Relaxed crystal structures

CsTeF5 (Pbcm), relaxed in r2SCAN+rVV10:
{"group": "Pbcm", "cell": {"a": 4.721, "b": 9.256, "c": 12.107}, "sites": [["Cs", "4c", 0.1392, 0.25, 0], ["Te", "4d", 0.4785, 0.0115, 0.25], ["F", "4d", 0.2352, 0.175, 0.25], ["F", "8e", 0.2025, 0.9521, 0.1363], ["F", "8e", 0.6533, 0.1297, 0.1326]]}

KTe2F9 (P-1), relaxed in r2SCAN+rVV10:
{"group": "P-1", "cell": {"a": 4.608, "b": 9.14, "c": 9.312, "alpha": 108.12, "beta": 94.77, "gamma": 96.7}, "sites": [["K", "2i", 0.1222, 0.2636, 0.0391], ["Te", "2i", 0.1372, 0.4126, 0.6777], ["Te", "2i", 0.3755, 0.9606, 0.6927], ["F", "2i", 0.0698, 0.4185, 0.3442], ["F", "2i", 0.1436, 0.5902, 0.1856], ["F", "2i", 0.1406, 0.9581, 0.8596], ["F", "2i", 0.2103, 0.7304, 0.4604], ["F", "2i", 0.2285, 0.2355, 0.7509], ["F", "2i", 0.2688, 0.049, 0.4146], ["F", "2i", 0.3457, 0.5623, 0.8682], ["F", "2i", 0.3624, 0.8971, 0.1451], ["F", "2i", 0.4885, 0.2065, 0.2594]]}
